Relaxed structures from a DFT study of the reaction Si-C + H2S → Si-SH + H-C of one molecule with one Si-C bond in hydrogenated amorphous silicon carbonitride (SiCN:H) with 39% H (modelled as Si36N22C28H54)

They can include metastable forms, forms that only their symmetry keeps from distorting, and reference structures, such as a clean host or a free molecule. Many lattices were held, and may come from another functional. Learned potentials proposed many of the starting structures, and made any amorphous part.

A cell of the film with the gas or its products, at a minimum along the reaction's path (28 C, 56 H, 22 N, 1 S and 36 Si atoms), relaxed in r2SCAN+rVV10:
143
Lattice="11.5693 0.2679 -0.4327 0.2692 11.4984 0.0281 -0.4302 0.0328 11.6362" pbc="T T T"
Si 4.604 1.398 -0.087
H 8.156 3.27 0.243
H 5.618 7.991 0.205
Si 8.752 0.872 0.356
N 4.952 3.042 0.511
C 5.399 6.968 0.523
C 7.994 10.769 0.53
H 0.343 3.472 0.557
H 0.447 5.433 0.601
H 11.377 8.49 0.714
H 8.719 9.958 0.666
C 0.143 2.435 0.819
H 3.521 9.818 0.816
C 7.941 2.498 0.999
Si 3.405 3.722 1.042
H 4.836 10.856 1.145
H 10.994 2.754 1.202
Si 3.67 6.84 1.18
C 0.699 8.867 1.159
Si 0.319 10.695 1.242
C 5.083 0.299 1.332
Si 1.744 1.556 1.256
H 6.113 6.704 1.31
C 10.146 0.324 1.611
Si 6.274 3.085 1.671
H 10.67 1.24 1.907
H 8.587 2.774 1.854
N 1.747 11.463 1.894
H 6.516 4.505 2.038
Si 6.96 11.064 2.045
C 3.351 5.242 2.051
C 2.887 2.439 2.347
H 4.018 8.97 2.402
H 11.52 6.894 2.493
C 3.422 8.068 2.586
Si 4.295 1.274 2.701
H 4.264 5.094 2.655
Si 1.602 8.473 2.762
N 6.223 9.82 3.033
N 7.795 0.417 3.147
N 5.702 2.242 3.107
H 6.789 9.006 3.27
H 9.622 9.822 3.344
Si 9.694 11.305 3.311
C 0.874 6.917 3.438
Si 2.093 5.514 3.489
Si 2.068 11.361 3.578
H 5.582 6.814 3.779
N 1.128 4.137 3.949
N 1.384 9.811 3.859
C 3.592 0.11 4.004
Si 2.071 2.686 3.977
Si 4.24 7.364 4.144
N 1.016 1.301 4.195
Si 6.846 1.449 4.15
Si 5.266 10.403 4.391
H 0.618 7.044 4.5
H 10.756 5.763 4.701
N 3.286 5.953 4.732
H 1.208 9.513 4.808
N 7.664 2.732 4.917
N 10.473 3.132 4.899
N 10.574 11.746 4.854
Si 11.358 1.637 4.959
H 6.966 3.482 4.958
H 10.432 8.579 4.994
H 5.408 4.486 5.091
C 5.844 0.383 5.266
Si -0.042 4.252 5.262
C 4.677 8.82 5.307
H 8.52 5.658 5.428
C 3.2 2.818 5.523
Si 4.125 1.104 5.561
Si 4.01 4.586 5.597
H 8.874 9.158 5.583
Si 8.99 3.239 5.871
C 9.923 9.034 5.853
H 3.822 9.088 5.944
H 5.479 8.461 5.974
H 6.457 0.193 6.151
Si 10.866 10.602 6.216
C 8.654 5.023 6.309
H 1.12 8.626 6.34
H 1.825 10.267 6.333
N 0.891 4.243 6.73
H 9.997 8.327 6.687
C 1.065 9.623 6.801
N 0.725 1.496 6.863
H 1.416 5.105 6.884
H 7.727 5.054 6.895
H 9.45 5.466 6.92
Si 1.879 2.829 6.951
N 3.825 0.355 7.074
H 4.577 10.956 7.151
N 3.988 5.018 7.267
H 7.886 8.892 7.294
N 8.991 2.443 7.436
H 4.053 5.999 7.518
C 10.705 11.457 7.912
H 6.63 0.339 8.125
H 5.463 3.032 8.053
H 9.428 3.12 8.07
N 7.823 11.409 8.127
H 5.487 8.701 8.222
Si 0.362 0.852 8.409
Si 8.908 0.965 8.355
Si 4.269 3.822 8.483
H 3.021 8.705 8.493
Si 1.792 9.556 8.508
Si 7.882 9.723 8.507
Si 3.333 0.86 8.624
C 2.784 2.677 8.577
H 0.893 6.122 8.785
C 2.101 11.318 9.001
H -0.167 4.757 9.182
H 10.944 6.688 9.185
S 6.078 8.945 9.405
Si 10.93 10.328 9.411
H 5.573 1.47 9.475
C 0.211 5.72 9.541
H 9.592 8.29 9.467
N 0.161 2.158 9.619
C 9.329 9.345 9.63
N 0.681 8.893 9.713
H 4.579 4.5 9.759
C 4.754 0.859 9.873
H 5.419 11.343 10.028
H 8.401 2.51 10.132
C 8.935 1.549 10.203
Si 1.762 2.709 10.154
Si 10.75 1.788 10.51
H 8.973 9.401 10.661
H 3.612 9.511 10.782
Si 1.906 11.286 10.819
C 0.014 11.254 11.131
N 1.989 4.082 11.223
Si 1.07 5.556 11.174
H 5.137 6.335 11.306
Si 1.387 8.536 11.305
H 6.904 10.559 11.33
C 2.319 1.395 11.351
C 2.759 9.757 11.425
N 2.029 6.949 11.528

A cell of the film after the reaction (28 C, 56 H, 22 N, 1 S and 36 Si atoms), relaxed in r2SCAN+rVV10:
143
Lattice="11.5693 0.2679 -0.4327 0.2692 11.4984 0.0281 -0.4302 0.0328 11.6362" pbc="T T T"
Si 4.606 1.402 -0.078
H 5.596 7.948 0.078
H 8.159 3.268 0.245
Si 8.754 0.868 0.363
N 4.954 3.045 0.515
C 5.388 6.951 0.477
H 0.345 3.47 0.56
H 0.462 5.419 0.646
C 8.007 10.759 0.55
H 11.373 8.492 0.731
H 8.744 9.963 0.718
C 0.144 2.434 0.822
H 3.52 9.807 0.821
C 7.943 2.497 1.002
Si 3.405 3.722 1.047
H 10.995 2.754 1.205
Si 3.67 6.84 1.175
C 0.697 8.866 1.17
H 4.837 10.858 1.15
C 5.087 0.299 1.338
Si 1.746 1.554 1.262
H 6.125 6.741 1.26
Si 0.321 10.696 1.25
C 10.151 0.328 1.62
Si 6.276 3.087 1.675
H 10.676 1.243 1.916
H 8.588 2.774 1.857
N 1.749 11.462 1.901
H 6.518 4.508 2.037
C 3.353 5.244 2.053
Si 6.964 11.062 2.053
C 2.889 2.439 2.352
H 4.024 8.969 2.405
H 11.525 6.894 2.508
C 3.43 8.065 2.585
Si 4.297 1.275 2.708
H 4.269 5.098 2.655
Si 1.608 8.472 2.769
N 6.225 9.818 3.038
N 5.703 2.246 3.111
N 7.797 0.42 3.153
H 6.789 9.002 3.273
Si 9.695 11.307 3.318
C 0.881 6.917 3.45
H 9.623 9.824 3.351
Si 2.099 5.513 3.498
Si 2.072 11.361 3.585
H 5.59 6.815 3.783
N 1.392 9.809 3.867
C 3.595 0.111 4.008
Si 2.075 2.685 3.985
N 1.134 4.137 3.962
Si 4.247 7.365 4.148
N 1.018 1.301 4.201
Si 6.848 1.452 4.153
Si 5.266 10.399 4.396
H 0.629 7.047 4.512
H 10.765 5.762 4.718
N 3.296 5.949 4.737
H 1.222 9.511 4.816
N 7.669 2.737 4.916
N 10.479 3.132 4.912
N 10.576 11.746 4.862
Si 11.362 1.635 4.967
H 6.971 3.487 4.955
H 10.431 8.584 4.992
H 5.415 4.479 5.098
C 5.847 0.383 5.266
Si -0.034 4.25 5.277
C 4.66 8.824 5.309
H 8.531 5.663 5.441
C 3.206 2.813 5.53
Si 4.128 1.097 5.568
Si 4.017 4.581 5.602
H 8.872 9.15 5.593
Si 8.992 3.238 5.876
C 9.923 9.031 5.855
H 3.782 9.104 5.908
H 5.425 8.485 6.024
H 6.465 0.184 6.144
Si 10.866 10.599 6.222
C 8.659 5.022 6.319
H 1.113 8.62 6.346
H 1.826 10.259 6.345
N 0.9 4.239 6.746
H 10.008 8.321 6.686
C 1.062 9.617 6.809
N 0.73 1.49 6.87
H 7.727 5.05 6.899
H 1.432 5.099 6.891
H 9.452 5.46 6.938
Si 1.888 2.821 6.959
N 3.834 0.344 7.08
H 4.571 10.935 7.159
N 3.999 5.013 7.273
N 8.982 2.441 7.441
H 7.948 8.819 7.357
H 3.997 5.997 7.523
C 10.706 11.454 7.918
H 6.636 0.33 8.049
H 5.47 3.032 8.06
H 9.418 3.116 8.078
N 7.829 11.403 8.112
Si 0.367 0.844 8.415
Si 8.91 0.962 8.358
Si 4.273 3.816 8.49
H 3.004 8.679 8.508
Si 1.786 9.541 8.518
Si 7.879 9.726 8.514
Si 3.339 0.843 8.629
C 2.794 2.664 8.586
H 0.803 6.108 8.803
H 6.092 7.869 8.846
C 2.104 11.307 9.008
H -0.231 4.739 9.247
S 5.918 9.146 9.23
H 10.886 6.67 9.26
Si 10.924 10.329 9.423
H 5.592 1.442 9.484
H 9.576 8.305 9.503
N 0.165 2.152 9.623
C 0.154 5.706 9.586
N 0.667 8.888 9.722
C 9.313 9.361 9.661
H 4.582 4.497 9.765
C 4.761 0.85 9.886
H 8.401 2.505 10.135
H 5.421 11.343 10.095
C 8.935 1.543 10.206
Si 1.765 2.704 10.159
Si 10.751 1.785 10.515
H 8.962 9.432 10.693
H 3.602 9.497 10.785
Si 1.908 11.281 10.826
C 0.016 11.253 11.139
N 1.99 4.08 11.226
Si 1.061 5.548 11.195
H 5.101 6.255 11.306
Si 1.377 8.532 11.311
C 2.321 1.391 11.357
C 2.754 9.75 11.432
H 6.935 10.5 11.352
N 2.019 6.945 11.531

A cell of the film after the gas was taken out (28 C, 54 H, 22 N and 36 Si atoms), relaxed in r2SCAN+rVV10:
140
Lattice="11.5693 0.2679 -0.4327 0.2692 11.4984 0.0281 -0.4302 0.0328 11.6362" pbc="T T T"
H 5.546 7.95 -0.164
C 7.877 11.142 0.077
H 8.272 3.472 0.243
Si 8.821 1.058 0.277
C 5.381 6.971 0.298
N 4.964 3.058 0.357
H 0.401 3.531 0.531
H 0.496 5.432 0.57
C 0.189 2.486 0.742
H 11.423 8.529 0.686
H 3.566 9.811 0.669
Si 3.418 3.747 0.912
C 8.018 2.667 0.952
Si 3.679 6.859 1.045
H 4.788 10.891 1.041
H 11.023 2.777 1.112
H 6.149 6.829 1.067
C 0.736 8.911 1.091
C 5.055 0.326 1.203
Si 1.77 1.578 1.155
Si 0.354 10.741 1.159
C 10.173 0.363 1.517
Si 6.279 3.15 1.522
Si 6.982 11.095 1.779
N 1.789 11.489 1.809
H 10.713 1.258 1.855
H 8.587 2.92 1.865
H 6.434 4.581 1.904
C 3.365 5.264 1.929
C 2.907 2.474 2.237
H 4.067 8.983 2.276
H 11.57 6.926 2.374
H 4.282 5.115 2.527
C 3.471 8.081 2.462
Si 4.314 1.313 2.571
Si 1.658 8.498 2.674
N 6.28 9.844 2.815
N 7.791 0.431 2.927
N 5.722 2.279 2.942
H 6.863 9.048 3.074
Si 9.687 11.326 3.192
C 0.912 6.942 3.343
H 9.632 9.838 3.26
Si 2.118 5.529 3.396
Si 2.119 11.38 3.488
H 5.634 6.801 3.636
N 1.462 9.824 3.787
C 3.653 0.135 3.877
Si 2.088 2.704 3.875
N 1.141 4.155 3.874
Si 6.876 1.491 3.963
Si 4.3 7.366 4.01
N 1.041 1.309 4.104
H 7.338 3.667 4.223
Si 5.345 10.427 4.213
H 0.628 7.071 4.397
N 7.728 2.814 4.624
H 10.766 5.762 4.649
N 3.338 5.961 4.619
N 10.273 0.271 4.732
H 1.195 9.534 4.715
Si 11.377 1.626 4.867
N 10.501 3.129 4.882
H 5.449 4.457 4.949
C 5.914 0.427 5.134
C 4.749 8.847 5.141
Si -0.017 4.259 5.213
H 9.561 8.672 5.237
Si 4.165 1.11 5.436
C 3.229 2.818 5.411
Si 4.064 4.579 5.472
H 8.577 5.636 5.516
H 3.873 9.143 5.736
Si 8.96 3.175 5.759
H 5.516 8.507 5.856
H 8.353 9.803 5.867
H 6.515 0.266 6.036
C 9.34 9.364 6.056
H 1.536 10.189 6.203
Si 10.664 10.673 6.199
C 8.668 4.923 6.343
H 0.806 8.563 6.284
N 0.939 4.251 6.66
C 0.801 9.566 6.734
N 0.74 1.487 6.769
Si 1.908 2.819 6.844
H 1.495 5.098 6.792
N 3.818 0.331 6.925
H 7.728 4.95 6.909
H 9.468 5.273 7.004
H 9.282 8.78 6.98
H 4.514 10.904 6.985
N 8.532 2.141 7.144
N 4.068 4.984 7.152
H 7.568 2.479 7.284
H 4.179 5.958 7.416
H 5.501 2.945 7.94
H 7.2 11.037 7.928
C 10.638 11.545 7.888
Si 0.338 0.882 8.324
H 2.897 8.69 8.281
Si 8.816 0.968 8.389
Si 4.321 3.771 8.357
Si 1.676 9.548 8.382
Si 3.302 0.823 8.474
C 2.819 2.658 8.457
H 0.714 6.109 8.695
N 7.761 11.376 8.706
H 11.232 5.048 8.781
C 2.059 11.307 8.868
H 10.852 6.734 9.224
H 9.281 8.66 9.155
H 5.583 1.157 9.298
Si 10.915 10.397 9.412
N 0.192 2.21 9.501
C 0.092 5.741 9.516
H 4.654 4.44 9.63
N 0.627 8.929 9.65
C 4.676 0.747 9.749
H 6.666 9.322 9.831
Si 1.789 2.737 10.027
C 9.413 9.409 9.952
H 5.173 11.186 9.975
C 9.001 1.716 10.147
H 8.522 2.703 10.055
Si 7.783 10.278 10.089
Si 10.802 1.877 10.413
H 3.586 9.504 10.615
Si 1.915 11.309 10.698
H 9.675 8.844 10.852
N 2.008 4.115 11.091
Si 1.058 5.574 11.086
C 0.052 11.333 11.062
H 6.352 0.227 11.21
C 2.317 1.421 11.232
H 5.089 6.234 11.166
Si 1.377 8.562 11.211
C 2.765 9.771 11.291
Si 4.154 1.441 11.41
N 2.015 6.974 11.416

A cell of the film with the gas or its products, at a minimum along the reaction's path (28 C, 56 H, 22 N, 1 S and 36 Si atoms), relaxed in r2SCAN+rVV10:
143
Lattice="11.2074 -0.1609 0 -0.1613 11.5685 -0.4409 -0.002 -0.445 11.0987" pbc="T T T"
C 5.527 8.287 -0.254
C 1.075 7.959 -0.114
Si 3.706 2.077 -0.034
H 0.132 8.471 0.13
N 3.3 3.763 0.205
N 8.084 6.754 0.23
N 6.534 10.895 0.234
C 5.596 2.32 0.341
Si 4.632 6.794 0.4
Si 7.406 5.183 0.567
H 6.27 0.238 0.735
N 5.667 5.389 0.693
H 10.067 10.569 0.696
H 1.627 7.759 0.798
N 9.059 10.508 0.815
Si 2.86 10.961 0.836
H 8.466 7.243 1.036
Si 5.797 9.587 1.004
Si 4.834 3.924 1.065
H 5.856 1.743 1.238
N 3.186 1.125 1.318
H 0.639 11.17 1.419
N 4.295 10.172 1.664
H 3.085 8.049 1.848
H 0.369 2.056 1.88
C 3.713 7.167 1.953
N 7.066 9.043 2.034
C 1.43 10.655 1.971
H 1.147 9.599 2.066
C 8.035 4.574 2.216
H 3.082 6.303 2.19
H 9.13 4.525 2.255
H 7.658 3.559 2.41
H 0.565 4.611 2.441
Si 8.568 9.824 2.363
H 6.892 8.212 2.596
H 10.459 10.94 2.603
H 9.523 8.722 2.681
C 4.239 3.559 2.765
H 4.381 7.352 2.791
Si 3.494 1.85 2.927
H 3.495 4.326 3.011
H 7.684 5.212 3.037
H 5.775 1.181 3.315
Si 0.497 2.427 3.316
N 0.608 4.143 3.34
Si 4.489 10.664 3.334
H 5.019 3.609 3.526
H 1.414 7.143 3.661
Si 1.617 11.317 3.721
C 4.821 0.903 3.783
H 5.846 7.396 3.863
N 8.5 10.797 3.91
H 9.449 2.099 3.995
C 2.018 1.656 4.087
H 4.002 6.045 4.149
N 10.333 1.645 4.228
N 3.004 10.448 4.248
Si 10.248 -0.09 4.348
N 5.847 10.028 4.294
H 9.525 5.557 4.492
H 7.206 1.857 4.684
C 1.445 6.749 4.688
Si 0.634 5.054 4.809
N 0.251 11.071 4.829
H 5.232 4.6 4.909
Si 5.787 8.409 4.955
Si 7.15 11.028 5.019
Si 3.243 6.725 5.195
C 10.084 5.159 5.349
H 0.863 7.451 5.3
H 8.24 8.158 5.319
Si 5.033 1.221 5.601
C 6.891 1.309 5.583
H 9.611 4.218 5.654
Si 2.251 2.473 5.822
C 4.085 8.322 5.772
N 1.587 4.094 5.903
C 7.37 7.902 5.942
Si 3.438 10.11 5.881
H 7.32 6.807 6.026
H 7.372 4.516 6.068
H 9.981 5.87 6.17
Si 4.942 4.313 6.331
C 4.064 2.593 6.425
H 9.555 1.861 6.566
N 4.712 -0.147 6.707
C 3.747 5.739 6.81
H 0.209 2.107 6.853
C 6.759 4.098 6.878
C 7.325 10.601 6.914
Si 0.769 -0.186 6.978
C 1.161 1.62 7.107
Si 7.267 2.293 7.121
C 2.09 10.36 7.146
Si 2.121 4.965 7.315
H 1.644 9.373 7.305
Si 4.232 7.441 7.393
C 9.014 1.819 7.519
H 1.188 6.101 7.524
H 10.182 9.663 7.457
Si 7.225 8.807 7.569
C 10.368 10.731 7.647
H 7.012 4.676 7.774
Si 5.883 -0.223 8.004
N 5.708 8.068 8.039
Si 8.869 0.071 8.223
Si 4.477 2.224 8.258
H 9.544 2.439 8.252
C 6.175 1.545 8.453
N 2.049 3.928 8.734
S 10.04 5.664 8.726
H 0.724 8.7 8.739
H 10.818 10.754 8.656
Si 1.604 2.219 8.793
N 3.294 8.058 8.769
Si 2.98 10.973 8.752
N 4.668 3.804 8.939
C 4.793 10.538 8.968
H 11.035 4.858 9.144
H 6.974 6.174 9.176
H 9.145 8.515 9.25
C 3.15 1.27 9.324
H 5.584 4.045 9.301
C 8.071 8.754 9.339
H 7.985 3.984 9.387
Si 4.825 8.729 9.361
H 3.294 6.563 9.641
Si 1.863 8.559 9.668
H 0.482 2.043 9.763
Si 3.308 4.273 9.883
H 9.502 5.802 9.967
C 8.389 0.394 10.058
Si 6.989 1.802 10.134
Si 7.205 7.269 10.154
H 5.173 -0.414 10.282
N 2.402 10.125 10.265
C 7.901 3.467 10.35
N 3.445 5.859 10.368
H 9.292 0.867 10.488
H 0.809 6.554 10.536
Si 8.027 10.327 10.524
H 8.952 3.231 10.589

A cell of the film with the gas or its products, at a minimum along the reaction's path (28 C, 56 H, 22 N, 1 S and 36 Si atoms), relaxed in r2SCAN+rVV10:
143
Lattice="11.2074 -0.1609 0 -0.1613 11.5685 -0.4409 -0.002 -0.445 11.0987" pbc="T T T"
C 5.522 8.373 -0.276
C 0.971 7.964 -0.198
Si 3.818 2.15 0.006
S 0.309 3.787 0.005
N 8.137 6.853 0.13
H 0.054 8.492 0.103
N 3.46 3.861 0.172
N 6.491 10.97 0.191
C 5.694 2.408 0.378
Si 4.669 6.882 0.417
H 1.188 4.678 0.498
Si 7.478 5.292 0.488
N 5.739 5.501 0.716
H 1.509 7.638 0.688
H 10.015 10.674 0.695
H 6.278 0.329 0.757
N 9.011 10.557 0.798
Si 2.834 11.045 0.828
H 8.586 7.331 0.908
Si 5.765 9.668 0.981
Si 4.939 4.021 1.089
N 3.216 1.206 1.313
H 5.999 1.84 1.266
H 0.612 11.308 1.411
N 4.258 10.24 1.647
H 3.006 8.082 1.739
H 0.387 2.044 1.911
C 3.674 7.243 1.931
C 1.392 10.76 1.948
N 7.008 9.113 2.023
H 1.094 9.705 2.01
H 9.253 4.534 2.062
C 8.167 4.664 2.107
H 3.068 6.358 2.156
Si 8.534 9.84 2.345
H 7.736 3.684 2.356
H 0.159 4.639 2.586
H 6.832 8.268 2.561
H 9.432 8.684 2.636
H 10.373 10.746 2.596
C 4.278 3.626 2.767
H 4.259 7.497 2.811
Si 3.499 1.922 2.919
H 7.927 5.347 2.932
H 3.542 4.406 3.001
H 5.76 1.222 3.322
Si 0.466 2.437 3.322
Si 4.453 10.717 3.326
N 0.478 4.163 3.424
H 5.033 3.661 3.554
H 1.26 7.191 3.727
Si 1.599 11.375 3.702
C 4.799 0.954 3.782
H 9.4 1.963 3.831
H 5.756 7.435 3.862
N 8.45 10.776 3.921
N 10.283 1.55 4.134
C 2.021 1.726 4.062
H 3.836 6.106 4.155
N 2.971 10.502 4.237
Si 10.209 -0.17 4.31
N 5.787 10.07 4.297
H 7.165 1.904 4.68
C 1.303 6.799 4.754
N 0.231 11.03 4.771
H 5.088 4.71 4.934
Si 0.54 5.077 4.896
H 9.403 5.688 4.93
Si 5.705 8.45 4.951
Si 7.098 11.063 5.013
Si 3.118 6.785 5.231
H 8.153 8.187 5.298
H 0.716 7.494 5.37
Si 4.995 1.275 5.6
C 6.852 1.349 5.574
C 10.034 5.095 5.604
H 9.572 4.107 5.714
Si 2.24 2.544 5.775
C 3.999 8.379 5.775
N 1.576 4.157 5.931
H 7.284 4.497 5.924
C 7.29 7.95 5.937
Si 3.381 10.178 5.882
H 7.232 6.857 6.045
H 0.138 1.897 6.052
C 4.017 2.645 6.426
Si 4.869 4.387 6.361
H 9.496 1.911 6.541
H 10.022 5.584 6.585
N 4.655 -0.082 6.708
C 0.953 1.653 6.75
C 6.718 4.149 6.8
C 3.655 5.817 6.85
Si 0.701 -0.158 6.922
C 7.259 10.665 6.906
Si 7.211 2.345 7.105
C 2.037 10.46 7.153
H 1.592 9.476 7.333
H 10.068 9.701 7.297
Si 2.058 4.995 7.376
Si 4.162 7.519 7.402
C 8.964 1.872 7.496
H 0.668 2.277 7.585
H 7.034 4.784 7.635
H 1.049 6.063 7.638
Si 7.162 8.881 7.55
C 10.293 10.744 7.57
Si 5.822 -0.155 8.005
N 5.64 8.164 8.027
Si 8.822 0.123 8.192
H 9.513 2.481 8.225
Si 4.394 2.3 8.258
C 6.112 1.61 8.453
H 10.734 10.673 8.578
H 0.668 8.795 8.727
N 4.729 3.914 8.846
N 2.128 3.95 8.772
N 3.236 8.14 8.783
Si 2.898 11.08 8.782
C 4.716 10.63 8.973
H 6.923 6.268 9.128
H 0.348 1.628 9.201
H 5.667 4.074 9.201
H 9.11 8.61 9.193
H 7.891 4.112 9.273
C 8.036 8.841 9.295
C 3.082 1.381 9.429
Si 4.773 8.815 9.361
Si 1.5 2.495 9.521
H 3.295 6.672 9.677
Si 1.802 8.631 9.665
Si 3.435 4.383 9.853
C 8.384 0.465 10.033
Si 7.007 1.889 10.098
Si 7.205 7.351 10.108
C 7.892 3.583 10.235
H 5.138 -0.34 10.289
N 2.329 10.198 10.274
H 9.299 0.929 10.446
H 8.964 3.389 10.406
N 3.486 5.949 10.377
H 0.651 6.62 10.356
Si 7.993 10.398 10.499

A cell of the film after the reaction (28 C, 56 H, 22 N, 1 S and 36 Si atoms), relaxed in r2SCAN+rVV10:
143
Lattice="11.2074 -0.1609 0 -0.1613 11.5685 -0.4409 -0.002 -0.445 11.0987" pbc="T T T"
C 5.545 8.366 -0.29
C 0.996 7.913 -0.221
Si 3.82 2.132 -0.012
H 10.711 2.969 0.119
N 3.482 3.849 0.144
N 8.152 6.84 0.111
H 0.068 8.422 0.077
N 6.521 10.963 0.207
S 0.732 3.648 0.315
C 5.697 2.389 0.365
Si 4.699 6.872 0.409
Si 7.5 5.28 0.489
H 6.271 0.312 0.722
N 5.761 5.483 0.717
H 1.534 7.592 0.665
H 10.043 10.543 0.653
N 9.033 10.532 0.77
Si 2.836 11.02 0.804
H 8.62 7.318 0.877
Si 5.78 9.654 0.974
Si 4.946 4.005 1.078
H 6.007 1.818 1.25
N 3.21 1.181 1.287
H 0.6 11.207 1.365
N 4.268 10.227 1.629
H 3.028 8.076 1.705
C 3.69 7.238 1.913
C 1.397 10.7 1.915
N 7.027 9.089 2.017
H 1.142 9.635 1.996
H -0.012 1.976 2.087
H 9.299 4.614 2.097
C 8.204 4.663 2.103
H 3.077 6.355 2.123
H 7.838 3.65 2.323
Si 8.525 9.864 2.323
H 10.401 11.239 2.528
H 0.493 4.655 2.588
H 6.853 8.247 2.561
H 9.522 8.801 2.638
C 4.238 3.616 2.742
H 4.259 7.491 2.803
Si 3.444 1.916 2.888
H 3.5 4.405 2.939
H 7.895 5.309 2.935
H 5.708 1.242 3.292
Si 4.436 10.718 3.304
Si 0.324 2.47 3.431
N 0.335 4.194 3.478
H 4.963 3.658 3.556
H 1.236 7.152 3.72
Si 1.559 11.354 3.659
C 4.757 0.958 3.763
H 5.766 7.432 3.832
N 8.449 10.827 3.87
C 1.949 1.724 4.006
H 3.816 6.085 4.126
N 2.95 10.505 4.217
Si 10.185 -0.035 4.349
N 5.782 10.073 4.269
H 9.384 2.18 4.354
N 10.269 1.693 4.499
H 7.137 1.904 4.646
N 0.193 11.005 4.73
C 1.292 6.788 4.757
H 5.101 4.709 4.908
Si 0.493 5.086 4.946
Si 5.708 8.447 4.92
H 9.371 5.71 5.046
Si 7.094 11.069 4.978
Si 3.112 6.769 5.209
H 8.161 8.197 5.268
H 0.724 7.509 5.362
C 6.839 1.349 5.546
Si 4.979 1.27 5.577
Si 2.218 2.52 5.728
C 10.024 5.147 5.725
C 4.005 8.362 5.743
N 1.532 4.12 5.949
H 9.562 4.171 5.907
H 7.28 4.494 5.907
C 7.298 7.952 5.904
Si 3.378 10.16 5.853
H 7.243 6.859 6.005
Si 4.865 4.378 6.333
C 4.006 2.643 6.39
H 9.54 1.94 6.58
N 4.644 -0.09 6.689
H 10.056 5.684 6.68
C 6.712 4.143 6.78
C 3.649 5.8 6.823
Si 0.709 -0.23 6.866
C 1.192 1.531 6.894
C 7.262 10.662 6.874
H 0.301 2.145 7.025
Si 7.207 2.339 7.082
C 2.039 10.396 7.128
H 1.633 9.398 7.313
H 10.076 9.691 7.348
Si 2.053 4.979 7.369
Si 4.169 7.502 7.374
C 8.956 1.88 7.504
Si 7.167 8.874 7.522
C 10.3 10.75 7.55
H 7.026 4.777 7.617
H 1.058 6.064 7.613
H 1.804 1.573 7.787
Si 5.82 -0.165 7.98
N 5.649 8.149 8
Si 8.821 0.12 8.169
Si 4.389 2.289 8.231
H 9.453 2.485 8.27
C 6.108 1.602 8.432
H 10.764 10.742 8.552
H 0.673 8.762 8.716
N 4.716 3.904 8.813
N 2.107 3.979 8.794
N 3.25 8.12 8.761
Si 2.899 11.05 8.761
C 4.726 10.613 8.954
H 0.228 1.889 9.107
H 6.934 6.257 9.11
H 5.656 4.066 9.162
H 9.12 8.607 9.162
H 7.888 4.105 9.271
Si 4.786 8.796 9.34
C 8.045 8.832 9.269
C 3.073 1.363 9.416
Si 1.486 2.522 9.523
Si 1.811 8.598 9.648
H 3.336 6.67 9.661
Si 3.44 4.385 9.841
C 8.379 0.45 10.011
Si 7.006 1.876 10.081
Si 7.222 7.339 10.088
C 7.904 3.568 10.229
H 5.142 -0.353 10.27
H 0.698 6.562 10.333
N 2.337 10.167 10.252
H 9.298 0.91 10.42
H 8.979 3.372 10.38
N 3.534 5.947 10.359
Si 8.005 10.385 10.482
